Relaxed structures from a DFT study of the reaction O-H* + TaCl5 → O-TaCl4* + HCl (first ligand exchange) on α-cristobalite SiO2(101) with 4.9 single silanols per nm²

They can include metastable forms and reference structures, such as a clean host or a free molecule. Learned potentials proposed many of the starting structures, and made any amorphous part.

A slab (Cl5H16O64Si32Ta), relaxed in r2SCAN+rVV10 with the first 40 atoms held:
118
Lattice="12.8567 0 0 -2.0524 12.6918 0 0 0 25" pbc="T T F"
H 7.08 2.814 6
H 3.353 5.987 6
H -0.375 9.16 6
H 8.755 12.333 6
H 1.73 0.184 6.474
H 10.859 3.357 6.474
H 7.132 6.53 6.474
H 3.405 9.703 6.474
O 5.86 1.102 7.332
O 2.133 4.275 7.332
O 11.262 7.448 7.332
O 7.535 10.621 7.332
Si 6.589 2.542 7.355
Si 2.862 5.715 7.355
Si -0.866 8.888 7.355
Si 8.264 12.061 7.355
Si 2.254 0.295 7.843
O 9.267 0.518 7.774
Si 11.383 3.467 7.843
O 5.539 3.691 7.774
Si 7.656 6.64 7.843
O 1.812 6.864 7.774
Si 3.929 9.813 7.843
O 10.941 10.037 7.774
O 0 2.816 7.898
O 9.129 5.989 7.898
O 5.402 9.162 7.898
O 1.675 12.335 7.898
Si 5.232 0.017 8.345
O 2.383 1.84 8.29
Si 1.505 3.19 8.345
O 11.512 5.013 8.29
Si 10.634 6.363 8.345
O 7.785 8.186 8.29
Si 6.907 9.536 8.345
O 4.058 11.358 8.29
O 7.806 2.577 8.414
O 4.078 5.75 8.414
O 0.351 8.923 8.414
O 9.481 12.096 8.414
Si 9.109 1.722 8.846
Si 10.779 11.238 8.849
O 10.408 2.677 8.865
Si 5.376 4.889 8.85
O 6.677 5.847 8.863
Si 1.649 8.062 8.851
O 2.95 9.024 8.865
O -0.771 12.19 8.864
O 5.24 0.65 9.834
O 1.544 3.856 9.808
O 10.656 7.004 9.825
O 6.903 10.181 9.834
O 8.944 1.133 10.346
O 5.187 4.27 10.329
O 1.464 7.464 10.338
O 10.569 10.666 10.342
O 0.209 2.122 11.222
Si 4.633 0.408 11.305
Si 0.923 3.575 11.264
O 9.274 5.331 11.281
Si 10.046 6.754 11.298
O 5.571 8.455 11.273
Si 6.349 9.867 11.314
O 1.871 11.651 11.336
O -0.139 4.729 11.633
O 3.613 1.576 11.717
O 9.033 7.951 11.67
Si 9.524 1.357 11.844
Si 5.742 4.456 11.84
Si -1.716 10.837 11.847
O 5.294 11.029 11.779
Si 1.996 7.62 11.859
O -0.247 10.175 11.948
O 10.984 0.719 12.043
O 7.212 3.813 12.003
O 3.476 6.996 12.03
O 9.623 2.909 12.235
O 5.884 6.021 12.192
O -1.546 12.394 12.246
Si 12.53 1.082 12.35
Si 5.015 7.367 12.345
O 2.131 9.184 12.255
Si 1.268 10.541 12.349
O 5.875 0.458 12.362
O 2.114 3.642 12.35
Si 8.726 4.253 12.363
O 11.243 6.773 12.382
O 7.535 9.929 12.395
Si 5.147 12.324 12.697
O 8.489 0.558 12.822
Si 3.396 2.773 12.803
O 4.722 3.699 12.839
Si -0.329 5.874 12.77
O 0.98 6.827 12.828
Si 8.861 9.089 12.819
O 10.137 10.077 12.849
O -0.159 1.77 13.811
O 5.282 7.964 13.826
O 8.777 4.855 13.861
O 1.381 11.126 13.857
H 0.696 1.654 14.248
H 9.635 5.07 14.244
O -0.678 5.197 14.201
O 2.981 2.201 14.253
O 8.707 8.472 14.298
O 4.863 11.774 14.305
H -0.318 4.325 14.391
H 4.541 8.171 14.41
H 7.897 7.996 14.504
H 4.556 10.839 14.513
H 3.587 1.646 14.767
H 4.19 12.326 14.87
Cl -0.008 8.976 15.477
Cl 3.355 9.618 15.589
Ta 1.208 10.887 15.745
Cl 4.82 0.21 15.915
Cl -0.567 12.33 15.919
Cl 1.44 10.657 18.036

A slab (Cl5H16O64Si32Ta), relaxed in r2SCAN+rVV10 with the first 40 atoms held:
118
Lattice="12.8567 0 0 -2.0524 12.6918 0 0 0 25" pbc="T T F"
H 7.08 2.814 6
H 3.353 5.987 6
H -0.375 9.16 6
H 8.755 12.333 6
H 1.73 0.184 6.474
H 10.859 3.357 6.474
H 7.132 6.53 6.474
H 3.405 9.703 6.474
O 5.86 1.102 7.332
O 2.133 4.275 7.332
O 11.262 7.448 7.332
O 7.535 10.621 7.332
Si 6.589 2.542 7.355
Si 2.862 5.715 7.355
Si -0.866 8.888 7.355
Si 8.264 12.061 7.355
Si 2.254 0.295 7.843
O 9.267 0.518 7.774
Si 11.383 3.467 7.843
O 5.539 3.691 7.774
Si 7.656 6.64 7.843
O 1.812 6.864 7.774
Si 3.929 9.813 7.843
O 10.941 10.037 7.774
O 0 2.816 7.898
O 9.129 5.989 7.898
O 5.402 9.162 7.898
O 1.675 12.335 7.898
Si 5.232 0.017 8.345
O 2.383 1.84 8.29
Si 1.505 3.19 8.345
O 11.512 5.013 8.29
Si 10.634 6.363 8.345
O 7.785 8.186 8.29
Si 6.907 9.536 8.345
O 4.058 11.358 8.29
O 7.806 2.577 8.414
O 4.078 5.75 8.414
O 0.351 8.923 8.414
O 9.481 12.096 8.414
Si 9.109 1.722 8.849
O 10.408 2.677 8.864
Si 5.378 4.895 8.859
O 6.683 5.846 8.862
Si 1.647 8.066 8.854
O 2.954 9.017 8.864
Si 10.775 11.236 8.851
O -0.775 12.188 8.864
O 5.244 0.616 9.849
O 1.528 3.822 9.826
O 10.665 6.999 9.824
O 6.955 10.175 9.822
O 10.529 10.658 10.337
O 8.931 1.152 10.351
O 5.191 4.361 10.375
O 1.432 7.513 10.357
O 0.108 2.116 11.235
O 9.227 5.303 11.221
O 5.503 8.449 11.168
Si 6.286 9.865 11.246
O 1.697 11.651 11.247
Si 4.574 0.35 11.294
Si 0.868 3.547 11.268
Si 9.998 6.729 11.261
O -0.167 4.738 11.61
O 8.964 7.92 11.598
O 5.234 11.048 11.589
O 3.61 1.587 11.666
Si 9.412 1.35 11.885
Si 5.661 4.544 11.918
Si 1.909 7.688 11.895
Si 11.033 10.822 11.866
O -0.361 10.166 12.017
O 10.879 0.743 12.14
O 7.139 3.944 12.142
O 3.395 7.09 12.077
O 9.497 2.904 12.301
Si 4.929 7.483 12.345
O 2.016 9.241 12.339
O -1.675 12.379 12.27
O 5.744 0.288 12.421
Si 12.437 1.086 12.382
O 2.033 3.577 12.386
Si 8.689 4.299 12.383
O 5.757 6.101 12.36
O 11.157 6.745 12.389
O 7.413 9.886 12.399
Si 1.15 10.608 12.372
Si 5.064 12.2 12.699
O 8.343 0.533 12.79
Si 3.353 2.733 12.786
Si -0.39 5.868 12.752
O 0.888 6.857 12.834
Si 8.74 9.027 12.764
O 9.996 10.042 12.832
O 4.625 3.731 12.853
O 5.077 8.321 13.746
O -0.184 1.777 13.837
O 8.919 5.018 13.828
O 1.265 11.371 13.792
H 4.953 10.38 14.03
O 4.983 11.353 14.147
H 0.713 1.712 14.196
O 2.97 2.079 14.219
H 9.814 4.954 14.19
O -0.747 5.153 14.17
O 8.423 8.291 14.174
H -0.378 4.278 14.336
H 8.712 7.377 14.277
H 5.888 8.204 14.259
H 3.55 1.405 14.592
H 1.707 10.974 14.554
Cl 5.89 1.037 15.602
Cl 9.062 0.289 15.915
Ta 5.042 11.861 16.345
Cl 3.027 10.607 16.357
Cl 6.205 9.853 16.46
Cl 4.964 12.31 18.554

A slab (Cl5H16O64Si32Ta), relaxed in r2SCAN+rVV10 with the first 40 atoms held:
118
Lattice="12.8567 0 0 -2.0524 12.6918 0 0 0 25" pbc="T T F"
H 7.08 2.814 6
H 3.353 5.987 6
H -0.375 9.16 6
H 8.755 12.333 6
H 1.73 0.184 6.474
H 10.859 3.357 6.474
H 7.132 6.53 6.474
H 3.405 9.703 6.474
O 5.86 1.102 7.332
O 2.133 4.275 7.332
O 11.262 7.448 7.332
O 7.535 10.621 7.332
Si 6.589 2.542 7.355
Si 2.862 5.715 7.355
Si -0.866 8.888 7.355
Si 8.264 12.061 7.355
Si 2.254 0.295 7.843
O 9.267 0.518 7.774
Si 11.383 3.467 7.843
O 5.539 3.691 7.774
Si 7.656 6.64 7.843
O 1.812 6.864 7.774
Si 3.929 9.813 7.843
O 10.941 10.037 7.774
O 0 2.816 7.898
O 9.129 5.989 7.898
O 5.402 9.162 7.898
O 1.675 12.335 7.898
Si 5.232 0.017 8.345
O 2.383 1.84 8.29
Si 1.505 3.19 8.345
O 11.512 5.013 8.29
Si 10.634 6.363 8.345
O 7.785 8.186 8.29
Si 6.907 9.536 8.345
O 4.058 11.358 8.29
O 7.806 2.577 8.414
O 4.078 5.75 8.414
O 0.351 8.923 8.414
O 9.481 12.096 8.414
Si 9.104 1.72 8.846
Si 10.773 11.239 8.848
O 10.408 2.673 8.863
Si 5.379 4.891 8.853
O 6.68 5.848 8.863
Si 1.651 8.067 8.859
O 2.952 9.024 8.864
O -0.771 12.184 8.867
O 5.302 0.613 9.838
O 1.536 3.8 9.84
O 10.67 7.012 9.82
O 6.905 10.184 9.823
O 8.891 1.142 10.333
O 5.201 4.302 10.348
O 10.511 10.678 10.338
O 1.469 7.538 10.379
O 9.243 5.323 11.219
Si 4.638 0.403 11.281
O 0.089 2.139 11.277
Si 0.896 3.543 11.297
Si 10.013 6.746 11.265
O 5.487 8.52 11.262
Si 6.263 9.942 11.283
O 1.738 11.706 11.306
O 3.624 1.634 11.527
O -0.11 4.755 11.643
O 8.985 7.936 11.617
O 5.248 11.142 11.656
Si 9.412 1.344 11.851
Si 5.705 4.522 11.874
Si 1.942 7.707 11.923
Si 11.021 10.843 11.86
O 10.871 0.677 12.022
O -0.357 10.196 11.959
O 7.179 3.912 12.106
O 3.421 7.121 12.146
O 9.574 2.908 12.224
O 5.796 6.087 12.233
Si 1.139 10.619 12.329
O -1.664 12.392 12.297
O 5.751 0.38 12.445
Si 12.394 1.077 12.37
O 2.067 3.529 12.418
Si 8.73 4.278 12.354
O 11.183 6.758 12.383
Si 4.977 7.47 12.393
O 2.006 9.275 12.367
O 7.448 9.945 12.379
Si 3.424 2.706 12.724
O 8.357 0.617 12.824
O 4.667 3.73 12.84
Si -0.363 5.893 12.768
Si 8.742 9.062 12.76
O 10.021 10.051 12.843
Si 5.071 12.269 12.818
O 0.913 6.88 12.851
O 12.563 1.778 13.826
O 8.945 4.954 13.82
O 1.193 11.359 13.842
H 1.202 12.338 13.841
O 5.18 8.095 13.871
O 3.246 1.791 14.062
H 9.844 4.911 14.175
O -0.732 5.192 14.19
H 6.084 8.224 14.189
O 8.383 8.352 14.176
O 5.01 11.651 14.299
H -0.318 4.346 14.389
H 8.748 7.478 14.351
H 0.072 1.235 14.534
H 4.406 10.937 14.528
H 3.747 1.954 14.865
Cl -0.414 9.024 15.046
Cl 2.788 9.418 15.625
Cl -0.964 12.153 15.865
Ta 0.879 10.688 15.997
Cl 2.246 12.543 16.42
Cl 0.563 10.1 18.149

A slab (Cl5H16O64Si32Ta), relaxed in r2SCAN+rVV10 with the first 40 atoms held:
118
Lattice="12.8567 0 0 -2.0524 12.6918 0 0 0 25" pbc="T T F"
H 7.08 2.814 6
H 3.353 5.987 6
H -0.375 9.16 6
H 8.755 12.333 6
H 1.73 0.184 6.474
H 10.859 3.357 6.474
H 7.132 6.53 6.474
H 3.405 9.703 6.474
O 5.86 1.102 7.332
O 2.133 4.275 7.332
O 11.262 7.448 7.332
O 7.535 10.621 7.332
Si 6.589 2.542 7.355
Si 2.862 5.715 7.355
Si -0.866 8.888 7.355
Si 8.264 12.061 7.355
Si 2.254 0.294 7.843
O 9.266 0.518 7.774
Si 11.383 3.467 7.843
O 5.539 3.691 7.774
Si 7.656 6.64 7.843
O 1.812 6.864 7.774
Si 3.929 9.813 7.843
O 10.942 10.037 7.774
O 0 2.816 7.898
O 9.129 5.989 7.898
O 5.402 9.162 7.898
O 1.675 12.335 7.898
Si 5.232 0.017 8.345
O 2.383 1.84 8.29
Si 1.505 3.19 8.345
O 11.512 5.013 8.29
Si 10.634 6.363 8.345
O 7.785 8.186 8.29
Si 6.907 9.536 8.345
O 4.058 11.358 8.29
O 7.806 2.577 8.414
O 4.078 5.75 8.414
O 0.351 8.923 8.414
O 9.48 12.096 8.414
Si 9.109 1.721 8.849
O 10.408 2.677 8.864
Si 5.379 4.895 8.858
O 6.682 5.847 8.863
Si 1.648 8.067 8.854
O 2.955 9.017 8.864
Si 10.775 11.236 8.851
O -0.775 12.188 8.865
O 5.246 0.618 9.848
O 1.527 3.815 9.831
O 10.661 7.001 9.823
O 6.957 10.179 9.821
O 8.93 1.146 10.348
O 10.526 10.651 10.332
O 5.196 4.362 10.375
O 1.434 7.512 10.356
O 9.246 5.295 11.229
O 5.522 8.441 11.166
Si 6.294 9.863 11.246
O 1.703 11.646 11.239
Si 4.577 0.347 11.293
O 0.107 2.115 11.25
Si 0.875 3.541 11.278
Si 10.006 6.726 11.266
O -0.152 4.738 11.628
O 8.966 7.909 11.615
O 5.234 11.036 11.595
O 3.615 1.582 11.672
Si 9.419 1.337 11.879
Si 5.675 4.54 11.915
Si 1.923 7.689 11.889
Si 11.043 10.812 11.857
O -0.351 10.152 11.996
O 10.884 0.722 12.127
O 7.153 3.939 12.135
O 3.409 7.088 12.063
O 9.508 2.89 12.297
Si 4.941 7.478 12.341
O 2.032 9.242 12.332
O -1.661 12.369 12.257
O 5.747 0.28 12.42
Si 12.44 1.069 12.383
O 2.042 3.564 12.396
Si 8.704 4.286 12.385
O 5.769 6.096 12.362
O 11.172 6.751 12.386
O 7.425 9.891 12.395
Si 1.155 10.602 12.362
Si 5.068 12.194 12.699
O 8.349 0.522 12.787
Si 3.369 2.73 12.793
O 4.64 3.728 12.849
Si -0.376 5.879 12.758
O 0.906 6.861 12.836
Si 8.747 9.03 12.769
O 10.01 10.036 12.83
O 5.082 8.316 13.743
O -0.194 1.735 13.849
O 8.932 4.993 13.835
O 1.246 11.363 13.783
H 4.959 10.381 14.045
H 0.691 1.645 14.226
O 3.012 2.087 14.238
H 9.826 4.926 14.199
O -0.745 5.189 14.186
O 8.422 8.316 14.188
O 4.987 11.355 14.154
H 8.738 7.416 14.321
H 5.886 8.19 14.264
H -0.305 4.366 14.419
H 1.715 10.999 14.544
H 3.638 1.473 14.638
Cl 6.077 1.153 15.535
Cl 9.192 0.179 15.865
Ta 5.095 11.917 16.332
Cl 2.991 10.822 16.405
Cl 6.103 9.83 16.5
Cl 5.059 12.443 18.526

A slab (Cl4H15O64Si32Ta), relaxed in r2SCAN+rVV10 with the first 40 atoms held:
116
Lattice="12.8567 0 0 -2.0524 12.6918 0 0 0 25" pbc="T T F"
H 7.08 2.814 6
H 3.353 5.987 6
H -0.375 9.16 6
H 8.755 12.333 6
H 1.73 0.184 6.474
H 10.859 3.357 6.474
H 7.132 6.53 6.474
H 3.405 9.703 6.474
O 5.86 1.102 7.332
O 2.133 4.275 7.332
O 11.262 7.448 7.332
O 7.535 10.621 7.332
Si 6.589 2.542 7.355
Si 2.862 5.715 7.355
Si -0.866 8.888 7.355
Si 8.264 12.061 7.355
Si 2.254 0.295 7.843
O 9.267 0.518 7.774
Si 11.383 3.467 7.843
O 5.539 3.691 7.774
Si 7.656 6.64 7.843
O 1.812 6.864 7.774
Si 3.929 9.813 7.843
O 10.941 10.037 7.774
O 0 2.816 7.898
O 9.129 5.989 7.898
O 5.402 9.162 7.898
O 1.675 12.335 7.898
Si 5.232 0.017 8.345
O 2.383 1.84 8.29
Si 1.505 3.19 8.345
O 11.512 5.013 8.29
Si 10.634 6.363 8.345
O 7.785 8.186 8.29
Si 6.907 9.536 8.345
O 4.058 11.358 8.29
O 7.806 2.577 8.414
O 4.078 5.75 8.414
O 0.351 8.923 8.414
O 9.481 12.096 8.414
Si 1.647 8.062 8.846
Si 9.104 1.717 8.86
O 10.406 2.673 8.865
Si 5.376 4.894 8.857
O 6.682 5.845 8.864
O 2.951 9.019 8.865
Si 10.786 11.239 8.855
O -0.775 12.201 8.86
O 5.218 0.672 9.822
O 1.514 3.853 9.808
O 10.62 6.991 9.832
O 6.982 10.176 9.819
O 1.427 7.462 10.326
O 8.906 1.145 10.365
O 5.169 4.353 10.367
O 10.661 10.665 10.36
O 0.015 2.221 11.216
Si 0.812 3.631 11.236
O 5.508 8.49 11.183
Si 6.301 9.901 11.245
Si 4.557 0.46 11.274
O 9.202 5.344 11.311
Si 9.971 6.774 11.294
O 1.688 11.754 11.275
O 5.25 11.101 11.528
O -0.195 4.848 11.557
O 8.96 7.99 11.631
O 3.584 1.683 11.656
Si 9.365 1.336 11.913
Si 5.636 4.564 11.907
Si 1.911 7.693 11.851
Si 11.086 10.927 11.905
O 7.096 3.933 12.138
O 3.389 7.079 12.062
O 10.85 0.764 12.16
O 2.045 9.275 12.153
O -1.662 12.505 12.225
O 9.432 2.895 12.313
O 5.761 6.125 12.311
Si 4.922 7.501 12.323
O -0.309 10.332 12.269
O 5.759 0.406 12.359
Si 12.395 1.175 12.369
O 1.975 3.662 12.352
Si 8.639 4.299 12.425
O 11.149 6.822 12.399
O 7.407 9.923 12.416
Si 1.261 10.658 12.387
Si -0.4 5.939 12.743
Si 4.999 12.205 12.672
O 8.332 0.477 12.845
Si 3.29 2.829 12.772
O 0.88 6.932 12.829
Si 8.777 9.121 12.79
O 9.998 10.177 12.821
O 4.572 3.808 12.865
O 5.136 8.329 13.717
O -0.217 1.869 13.822
O 1.738 11.265 13.837
O 8.789 4.952 13.901
H 5.028 10.408 14.034
O 4.597 11.286 14.024
O -0.719 5.19 14.147
H 0.69 1.831 14.163
O 2.848 2.19 14.195
H 9.681 5.079 14.245
H -0.399 4.288 14.265
O 8.698 8.476 14.264
H 8.147 7.701 14.401
H 4.516 8.151 14.44
H 3.518 1.732 14.724
Cl 2.585 8.874 15.332
Cl 5.328 0.842 15.48
Ta 2.743 11.24 15.452
Cl 1.002 11.492 16.867
Cl 4.434 10.858 17.007

A slab (Cl4H15O64Si32Ta), relaxed in r2SCAN+rVV10 with the first 40 atoms held:
116
Lattice="12.8567 0 0 -2.0524 12.6918 0 0 0 25" pbc="T T F"
H 7.08 2.814 6
H 3.353 5.987 6
H -0.375 9.16 6
H 8.755 12.333 6
H 1.73 0.184 6.474
H 10.859 3.357 6.474
H 7.132 6.53 6.474
H 3.405 9.703 6.474
O 5.86 1.102 7.332
O 2.133 4.275 7.332
O 11.262 7.448 7.332
O 7.535 10.621 7.332
Si 6.589 2.542 7.355
Si 2.862 5.715 7.355
Si -0.866 8.888 7.355
Si 8.264 12.061 7.355
Si 2.254 0.295 7.843
O 9.267 0.518 7.774
Si 11.383 3.467 7.843
O 5.539 3.691 7.774
Si 7.656 6.64 7.843
O 1.812 6.864 7.774
Si 3.929 9.813 7.843
O 10.941 10.037 7.774
O 0 2.816 7.898
O 9.129 5.989 7.898
O 5.402 9.162 7.898
O 1.675 12.335 7.898
Si 5.232 0.017 8.345
O 2.383 1.84 8.29
Si 1.505 3.19 8.345
O 11.512 5.013 8.29
Si 10.634 6.363 8.345
O 7.785 8.186 8.29
Si 6.907 9.536 8.345
O 4.058 11.358 8.29
O 7.806 2.577 8.414
O 4.078 5.75 8.414
O 0.351 8.923 8.414
O 9.481 12.096 8.414
Si 1.652 8.064 8.85
Si 9.103 1.716 8.861
O 10.406 2.672 8.865
Si 5.378 4.894 8.856
O 6.681 5.847 8.863
O 2.95 9.026 8.862
Si 10.783 11.237 8.857
O -0.776 12.199 8.861
O 5.208 0.676 9.82
O 1.494 3.847 9.813
O 10.635 6.997 9.828
O 6.962 10.207 9.804
O 1.482 7.466 10.34
O 8.901 1.146 10.366
O 5.186 4.347 10.366
O 10.637 10.656 10.36
O 5.454 8.54 11.148
Si 0.793 3.654 11.247
Si 6.248 9.949 11.214
Si 4.524 0.501 11.268
O -0.009 2.245 11.261
O 9.184 5.356 11.285
Si 9.958 6.782 11.273
O 1.614 11.819 11.278
O 5.207 11.149 11.507
O 3.579 1.753 11.625
O -0.203 4.886 11.557
O 8.942 8.001 11.583
Si 9.34 1.343 11.919
Si 5.635 4.594 11.906
Si 1.924 7.754 11.873
Si 11.049 10.917 11.91
O 2.018 9.346 12.122
O 10.821 0.774 12.187
O 7.092 3.973 12.185
O 3.402 7.189 12.185
O -1.712 12.495 12.221
O 9.419 2.907 12.304
O 5.772 6.166 12.256
Si 4.96 7.552 12.345
O -0.346 10.337 12.283
O 5.718 0.436 12.361
Si 12.369 1.177 12.394
O 1.958 3.708 12.361
Si 8.646 4.319 12.421
O 11.114 6.845 12.404
O 7.378 9.983 12.368
Si 1.217 10.712 12.392
Si -0.409 5.988 12.733
Si 8.707 9.128 12.728
Si 4.955 12.231 12.675
O 8.292 0.5 12.847
Si 3.28 2.875 12.767
O 0.859 6.99 12.819
O 9.964 10.137 12.825
O 4.555 3.866 12.863
O 5.28 8.333 13.746
O 1.685 11.317 13.837
O -0.228 1.83 13.86
O 8.893 4.994 13.881
H 4.938 10.396 14.016
O 4.553 11.296 14.012
O -0.74 5.255 14.146
H 6.177 8.228 14.101
O 8.333 8.413 14.142
H 0.685 1.806 14.182
O 2.847 2.213 14.178
H 9.794 4.938 14.226
H -0.275 4.44 14.363
H 8.764 7.581 14.365
H 3.523 1.745 14.696
Cl 2.628 8.929 15.272
Cl 5.283 0.864 15.47
Ta 2.695 11.241 15.459
Cl 0.946 11.482 16.869
Cl 4.385 10.937 17.036

A slab (Cl4H15O64Si32Ta), relaxed in r2SCAN+rVV10 with the first 40 atoms held:
116
Lattice="12.8567 0 0 -2.0524 12.6918 0 0 0 25" pbc="T T F"
H 7.08 2.814 6
H 3.353 5.987 6
H -0.375 9.16 6
H 8.755 12.333 6
H 1.73 0.184 6.474
H 10.859 3.357 6.474
H 7.132 6.53 6.474
H 3.405 9.703 6.474
O 5.86 1.102 7.332
O 2.133 4.275 7.332
O 11.262 7.448 7.332
O 7.535 10.621 7.332
Si 6.589 2.542 7.355
Si 2.862 5.715 7.355
Si -0.866 8.888 7.355
Si 8.264 12.061 7.355
Si 2.254 0.295 7.843
O 9.267 0.518 7.774
Si 11.383 3.467 7.843
O 5.539 3.691 7.774
Si 7.656 6.64 7.843
O 1.812 6.864 7.774
Si 3.929 9.813 7.843
O 10.941 10.037 7.774
O 0 2.816 7.898
O 9.129 5.989 7.898
O 5.402 9.162 7.898
O 1.675 12.335 7.898
Si 5.232 0.017 8.345
O 2.383 1.84 8.29
Si 1.505 3.19 8.345
O 11.512 5.013 8.29
Si 10.634 6.363 8.345
O 7.785 8.186 8.29
Si 6.907 9.536 8.345
O 4.058 11.358 8.29
O 7.806 2.577 8.414
O 4.078 5.75 8.414
O 0.351 8.923 8.414
O 9.481 12.096 8.414
Si 5.375 4.887 8.848
Si 9.104 1.717 8.86
O 10.407 2.672 8.864
O 6.677 5.845 8.865
Si 1.654 8.065 8.852
O 2.95 9.028 8.864
Si 10.785 11.24 8.853
O -0.772 12.198 8.863
O 5.214 0.706 9.801
O 1.52 3.86 9.806
O 10.625 6.995 9.831
O 6.921 10.183 9.82
O 5.162 4.26 10.321
O 8.921 1.143 10.365
O 1.49 7.499 10.357
O 10.652 10.673 10.363
O 0.053 2.227 11.234
Si 0.838 3.645 11.244
Si 4.59 0.502 11.264
O 9.211 5.382 11.347
Si 9.987 6.804 11.304
O 5.482 8.547 11.285
Si 6.28 9.953 11.279
O 1.802 11.744 11.29
O 3.551 1.667 11.648
O -0.165 4.863 11.571
O 8.992 8.033 11.632
O 5.244 11.16 11.593
Si 5.677 4.498 11.837
Si 9.408 1.361 11.9
Si 1.975 7.705 11.89
Si -1.757 10.928 11.899
O 10.885 0.76 12.14
O 7.135 3.854 12.054
O 5.83 6.074 12.116
O 3.443 7.1 12.159
O 2.096 9.289 12.238
O -0.273 10.345 12.223
O -1.631 12.501 12.24
O 5.81 0.54 12.316
O 9.516 2.925 12.267
Si 12.423 1.176 12.374
O 2.006 3.68 12.356
Si 8.65 4.286 12.41
O 11.183 6.853 12.392
Si 5.013 7.433 12.368
O 7.455 10.009 12.379
Si 1.291 10.664 12.363
Si -0.373 5.964 12.749
Si 5.019 12.308 12.7
Si 3.315 2.831 12.765
O 4.618 3.784 12.835
O 0.911 6.953 12.841
Si 8.778 9.162 12.788
O 10.055 10.158 12.848
O 8.376 0.546 12.864
O -0.203 1.856 13.835
O 8.7 4.873 13.914
O 5.427 7.923 13.856
O 1.647 11.344 13.866
O 4.562 11.539 14.088
H 0.704 1.851 14.173
O 2.886 2.193 14.194
O -0.687 5.231 14.16
H -0.398 4.32 14.279
H 9.546 5.158 14.275
O 8.597 8.514 14.253
H 7.733 8.128 14.439
H 4.773 8.373 14.409
H 0.881 11.446 14.451
H 3.577 1.831 14.77
Cl 5.474 1.129 15.533
Cl 3.041 9.129 15.463
Ta 3.38 11.454 15.544
Cl 1.355 11.666 16.743
Cl 4.845 11.293 17.242

A slab (Cl4H15O64Si32Ta), relaxed in r2SCAN+rVV10 with the first 40 atoms held:
116
Lattice="12.8567 0 0 -2.0524 12.6918 0 0 0 25" pbc="T T F"
H 7.08 2.814 6
H 3.353 5.987 6
H -0.375 9.16 6
H 8.755 12.333 6
H 1.73 0.184 6.474
H 10.859 3.357 6.474
H 7.132 6.53 6.474
H 3.405 9.703 6.474
O 5.86 1.102 7.332
O 2.133 4.275 7.332
O 11.262 7.448 7.332
O 7.535 10.621 7.332
Si 6.589 2.542 7.355
Si 2.862 5.715 7.355
Si -0.866 8.888 7.355
Si 8.264 12.061 7.355
Si 2.254 0.294 7.843
O 9.266 0.518 7.774
Si 11.383 3.467 7.843
O 5.539 3.691 7.774
Si 7.656 6.64 7.843
O 1.812 6.864 7.774
Si 3.929 9.813 7.843
O 10.942 10.037 7.774
O 0 2.816 7.898
O 9.129 5.989 7.898
O 5.402 9.162 7.898
O 1.675 12.335 7.898
Si 5.232 0.017 8.345
O 2.383 1.84 8.29
Si 1.505 3.19 8.345
O 11.512 5.013 8.29
Si 10.634 6.363 8.345
O 7.785 8.186 8.29
Si 6.907 9.536 8.345
O 4.058 11.358 8.29
O 7.806 2.577 8.414
O 4.078 5.75 8.414
O 0.351 8.923 8.414
O 9.48 12.096 8.414
Si 1.653 8.064 8.849
Si 9.103 1.716 8.861
O 10.406 2.672 8.866
Si 5.377 4.893 8.856
O 6.681 5.847 8.863
O 2.95 9.026 8.861
Si 10.783 11.237 8.855
O -0.777 12.199 8.861
O 5.212 0.682 9.818
O 1.488 3.845 9.815
O 10.629 6.993 9.831
O 6.966 10.209 9.803
O 1.489 7.467 10.339
O 8.902 1.139 10.363
O 5.183 4.346 10.365
O 10.642 10.646 10.354
O 5.468 8.538 11.151
Si 6.255 9.951 11.214
Si 4.529 0.507 11.265
O -0.016 2.265 11.286
Si 0.795 3.667 11.256
O 9.187 5.363 11.307
Si 9.96 6.787 11.283
O 1.615 11.828 11.27
O 5.208 11.147 11.506
O 3.585 1.759 11.627
O -0.188 4.91 11.569
O 8.949 8.011 11.595
Si 9.348 1.335 11.913
Si 5.643 4.589 11.902
Si 1.942 7.765 11.867
Si 11.062 10.92 11.898
O 2.041 9.358 12.107
O 10.827 0.758 12.177
O 7.099 3.959 12.17
O 3.416 7.192 12.182
O -1.694 12.501 12.187
O 9.431 2.9 12.29
O 5.786 6.16 12.251
Si 4.976 7.547 12.346
O -0.334 10.336 12.274
O 5.721 0.435 12.36
Si 12.372 1.17 12.396
O 1.967 3.718 12.364
Si 8.65 4.306 12.425
O 11.12 6.856 12.41
O 7.384 9.993 12.368
Si 1.227 10.716 12.381
Si -0.394 6.016 12.741
Si 8.717 9.147 12.732
Si 4.959 12.232 12.672
O 8.298 0.498 12.844
Si 3.287 2.881 12.768
O 0.875 7.017 12.822
O 9.978 10.152 12.823
O 4.565 3.867 12.867
O 5.295 8.32 13.75
O 1.692 11.319 13.829
O -0.238 1.775 13.88
O 8.879 4.95 13.899
H 4.958 10.408 14.027
O 4.558 11.3 14.013
H 6.189 8.209 14.109
H 0.678 1.785 14.194
O 2.854 2.22 14.181
O -0.717 5.309 14.168
O 8.341 8.458 14.158
H 9.77 4.879 14.263
H -0.124 4.629 14.497
H 8.859 7.71 14.467
H 3.529 1.751 14.698
Cl 2.634 8.927 15.263
Cl 5.285 0.862 15.475
Ta 2.698 11.24 15.452
Cl 0.943 11.479 16.858
Cl 4.383 10.925 17.034
